Relaxed surfaces of HfV11O18 (P1)

Miller indices refer to the conventional cell with roughly a = 5.5 Å, b = 7.4 Å, c = 8.7 Å, alpha = 112.4°, beta = 105.0°, gamma = 97.4°. A slab's termination, or an adsorbate's site, needn't be the most stable one. Unless it was free, the lattice is the bulk crystal's, which may come from another functional.

A (10-2) slab (3 Hf, 54 O and 33 V atoms, net moment 7.4 μB), relaxed in r2SCAN with the first 30 atoms held:
90
Lattice="7.471 0 0 2.6955 11.1126 0 0 0 24.7432" pbc="T T F"
O 3.934 0.966 11.204
O 2.501 3.477 11.19
O 5.904 7.139 11.203
O 3.227 8.299 11.201
O 9.334 10.926 11.224
O 7.367 4.59 11.289
V 4.061 6.445 11.64
V 7.886 6.537 11.618
V 3.714 10.228 11.631
V 7.489 10.286 11.618
V 0.768 2.758 11.729
V 4.407 2.795 11.698
O 2.175 6.137 12.342
O 8.005 8.495 12.329
O 5.552 9.898 12.345
O 1.263 1.025 12.382
O 6.307 2.451 12.391
O 4.673 4.714 12.354
V 3.11 0.694 13.08
V 6.837 0.689 13.086
V 2.762 4.376 13.063
V 6.511 4.355 13.124
V 2.374 8.086 13.064
Hf 6.078 8.112 13.14
O 2.878 9.941 13.447
O 3.596 2.557 13.547
O 7.026 6.23 13.504
O 4.259 7.361 13.525
O 7.702 11.107 13.484
O 0.934 3.693 13.553
O 2.598 6.814 7.522
O 0.654 0.508 7.594
O 6.614 2.956 7.619
O 4.062 4.298 7.61
O 7.415 8.015 7.577
O 5.938 10.419 7.614
V 0.979 2.289 7.996
V 4.827 2.459 8.041
V 4.317 6.081 8.012
V 8.34 6.369 7.979
V 7.761 9.802 8.113
V 4.215 9.94 8.087
O 1.218 4.415 8.52
O 5.352 0.649 8.614
O 2.861 2.091 8.555
O 6.278 5.869 8.554
O 4.638 8.066 8.582
O 9.692 9.491 8.636
V 3.074 4.015 9.346
V 3.448 0.321 9.364
V 7.204 0.295 9.391
Hf 6.809 4.102 9.398
V 2.758 7.744 9.372
V 6.476 7.741 9.361
O 4.965 3.317 9.85
O 3.543 5.889 9.787
O 8.377 7.055 9.825
O 7.718 2.178 9.855
O 6.976 9.597 9.874
O 4.319 10.758 9.867
O 2.49 0.128 14.916
O 7.332 1.275 14.892
O 5.954 3.84 14.89
O 3.272 5.022 14.878
O 1.831 7.513 14.865
O 6.677 8.671 14.961
V 7.204 10.579 15.345
V 4.12 3.209 15.355
V 7.85 3.19 15.356
V 3.74 6.888 15.405
V 3.31 10.482 15.361
V 7.522 6.823 15.459
O 3.938 8.755 16.138
O 8.924 10.171 16.077
O 4.64 1.411 16.17
O 2.203 2.857 16.207
O 8.053 5.05 16.178
O 5.597 6.493 16.157
V 6.536 1.122 16.692
V 6.053 4.659 16.677
V 2.515 4.84 16.659
V 9.416 8.312 16.665
Hf 2.599 0.904 16.762
V 5.907 8.424 16.755
O 6.862 2.875 17.1
O 4.287 4.148 17.129
O 0.775 0.348 17.238
O 2.793 6.579 17.156
O 7.697 7.826 17.232
O 6.26 10.305 17.167

A (02-1) slab (3 Hf, 54 O and 33 V atoms, net moment 7.1 μB), relaxed in r2SCAN with the first 30 atoms held:
90
Lattice="5.527 0 0 0.0076 14.9537 0 0 0 24.7788" pbc="T T F"
O 3.13 0.776 11.224
O 0.368 1.713 11.207
O 3.178 5.724 11.218
O 0.347 6.736 11.217
O 3.175 10.77 11.279
O 0.419 11.68 11.267
Hf 2.333 7.515 11.638
V 5.018 0 11.661
V 2.246 2.496 11.702
V 5.038 4.986 11.707
V 5.038 10.031 11.718
V 2.28 12.469 11.698
O 3.884 3.416 12.397
O 1.131 4.079 12.4
O 3.879 8.517 12.44
O 1.077 9.053 12.434
O 3.833 13.434 12.376
O 1.054 13.991 12.365
V 2.654 0.053 13.067
V 5.498 2.552 13.076
V 2.738 4.93 13.116
V 5.476 12.455 13.073
V 5.463 7.452 13.163
V 2.72 10.077 13.17
O 4.561 0.833 13.502
O 1.834 6.661 13.52
O 1.784 1.747 13.572
O 4.56 5.759 13.557
O 4.603 10.798 13.572
O 1.822 11.727 13.554
O 0.961 13.199 7.52
O 0.924 3.355 7.618
O 3.693 4.153 7.583
O 0.927 8.324 7.562
O 3.737 9.144 7.573
O 3.626 14.15 7.558
V 2.729 7.646 7.985
Hf 5.502 14.831 7.967
V 2.714 2.702 8.103
V 5.491 4.904 8.092
V 5.498 9.853 8.08
V 2.736 12.511 8.069
O 1.565 1.04 8.57
O 4.283 1.569 8.615
O 1.539 5.962 8.591
O 4.283 6.524 8.565
O 1.615 10.867 8.619
O 4.387 11.525 8.609
V 3.17 5.014 9.343
V 0.387 7.503 9.312
V 3.134 0 9.414
V 0.396 2.551 9.421
V 3.226 10.026 9.365
V 0.476 12.356 9.384
O 2.279 8.3 9.793
O 2.298 13.216 9.847
O 5.105 14.156 9.787
O 2.282 3.307 9.879
O 5.04 4.247 9.857
O 5.044 9.217 9.879
O 2.688 4.225 14.943
O 5.463 8.307 14.913
O 2.684 9.188 14.895
O 5.44 13.205 14.92
O 2.665 14.214 14.92
O 5.438 3.298 14.962
Hf 4.664 0.107 15.391
V 1.811 2.547 15.444
V 4.534 5.035 15.4
V 1.793 7.463 15.416
V 4.54 9.985 15.391
V 1.795 12.445 15.392
O 0.589 5.974 16.188
O 3.425 6.561 16.167
O 0.671 10.891 16.164
O 3.383 11.485 16.178
O 0.695 1.037 16.275
O 3.445 1.562 16.257
V 2.227 4.969 16.674
V 5.047 7.663 16.717
V 2.235 9.787 16.711
V 5 12.45 16.708
V 5.034 2.802 16.809
V 2.266 14.785 16.809
O 1.278 3.401 17.217
O 4.013 4.227 17.225
O 4.012 9.116 17.172
O 1.233 13.314 17.154
O 4.025 14.067 17.163
O 1.24 8.322 17.26

A (101) slab (3 Hf, 54 O and 33 V atoms, net moment 8.5 μB), relaxed in r2SCAN with the first 30 atoms held:
90
Lattice="7.471 0 0 -2.7256 11.1211 0 0 0 24.7419" pbc="T T F"
O 2.898 0.188 11.219
O 4.3 2.779 11.187
O -0.551 3.945 11.206
O 0.836 6.543 11.199
O 4.933 10.147 11.214
O 3.51 7.644 11.262
V 0.998 0.844 11.628
V 4.83 0.818 11.588
V 1.335 4.615 11.58
V 5.161 4.628 11.673
V -2.025 8.331 11.717
V 1.671 8.323 11.659
O 1.533 2.651 12.311
O 3.178 4.983 12.312
O 2.271 10.034 12.345
O 6.563 1.285 12.356
O 5.66 6.395 12.357
O -0.18 8.662 12.392
V 0.376 10.397 13.045
V -0.352 3.04 13.077
Hf 3.352 2.963 13.096
V 0.019 6.725 13.087
V 3.764 6.73 13.092
V 4.098 10.456 13.071
O 1.264 0.009 13.476
O 3.958 1.081 13.454
O 0.502 4.874 13.466
O 1.916 7.393 13.488
O 4.587 8.572 13.541
O 5.279 3.734 13.555
O 6.975 0.654 7.583
O 0.954 3.111 7.58
O 3.609 4.355 7.606
O 5.128 6.797 7.616
O 0.178 8.102 7.555
O 1.621 10.602 7.561
V 5.264 1.113 8.048
V 1.826 4.761 8.017
V 5.477 4.941 8.004
V -1.536 8.57 8.043
V 1.912 8.813 7.967
V 1.31 1.288 8.102
O 2.208 6.723 8.517
O 3.863 9.002 8.542
O 3.258 1.61 8.64
O 5.682 2.978 8.564
O -0.138 5.302 8.608
O -1.116 10.433 8.592
V 3.785 3.318 9.316
V 4.462 10.771 9.348
V 0.032 3.379 9.368
Hf 4.002 7.03 9.367
V 0.341 7.099 9.365
V 0.7 10.812 9.378
O 5.347 0.298 9.824
O 1.942 4.042 9.835
O 4.646 5.138 9.8
O 1.178 8.936 9.813
O 0.525 1.506 9.859
O -1.509 7.799 9.884
O 0.178 2.429 14.832
O 3.506 11.005 14.849
O 2.842 3.585 14.941
O 4.243 6.076 14.88
O -0.516 7.273 14.891
O 0.842 9.803 14.907
V 0.653 0.524 15.302
V 1.427 7.842 15.308
V 4.456 0.591 15.395
V 0.977 4.239 15.358
V 4.766 4.25 15.446
V 5.066 7.902 15.354
O 2.463 0.92 16.149
O 1.549 5.959 16.104
O 3.161 8.31 16.133
O 4.961 2.375 16.167
O -0.864 4.573 16.16
O -1.92 9.71 16.191
V -0.553 2.581 16.63
V 3.448 6.297 16.643
V 2.952 2.815 16.744
V -0.472 6.422 16.688
Hf 0.051 9.968 16.718
V 3.583 10.206 16.673
O 7.151 0.802 17.08
O 5.281 6.931 17.125
O 1.158 3.265 17.151
O 3.799 4.515 17.204
O 0.462 8.091 17.152
O 1.872 10.72 17.253

A (01-1) slab (2 Hf, 36 O and 22 V atoms, net moment 5.6 μB), relaxed in r2SCAN with the first 22 atoms held:
60
Lattice="5.527 0 0 -2.2979 8.3383 0 0 0 28.0406" pbc="T T F"
Hf 0.027 0.038 11.637
V 3.661 5.403 11.811
O -0.044 5.95 12.575
O 1.573 0.579 12.8
V 2.732 2.257 12.827
O 0.869 3.113 12.762
O 2.757 6.775 12.943
O 4.298 1.062 13.033
V 0.86 7.642 12.974
O 3.64 3.934 13.156
V -0.025 4.449 13.893
V 0.414 1.651 14.148
O 2.298 2.119 14.828
O 1.528 5.012 14.929
O 0.832 7.581 14.918
V 2.721 6.691 14.964
V 3.171 3.825 15.117
O -0.483 2.959 15.226
O -1.252 5.515 15.166
O 0.368 0.089 15.319
V 2.246 0.57 16.11
V 0.357 6.113 16.246
V 1.519 5.101 7.929
O 3.248 5.451 8.125
O 2.628 8.297 8.281
O 4.105 2.513 8.406
O 1.943 0.534 8.487
V 0.374 1.617 8.458
O 0.285 6.207 8.515
V -1.39 7.2 8.534
O 1.333 3.381 8.647
V 3.531 0.99 9.446
V 3.243 3.818 9.462
O -0.065 1.574 10.357
O -0.709 4.364 10.519
O -1.415 6.952 10.474
V 0.437 6.078 10.571
V 0.918 3.29 10.734
O 2.694 2.338 10.787
O 2.079 4.943 10.796
O 1.299 7.873 10.888
O 2.259 6.598 17.02
O 3.846 1.101 17.149
O 3.118 3.761 17.15
V -0.576 2.812 17.162
V 5.497 0.003 17.331
O 1.066 1.693 17.397
O -0.542 7.392 17.432
O 0.262 4.577 17.55
V 2.636 2.199 18.428
Hf 2.51 5.249 18.517
O 4.515 2.68 19.235
V 0.05 4.399 19.422
V -0.413 7.306 19.391
O -2.187 8.171 19.397
O 1.776 3.559 19.515
O -1.447 5.607 19.645
O 1.062 6.146 19.644
O 2.673 0.642 19.856
V 4.437 0.974 19.994
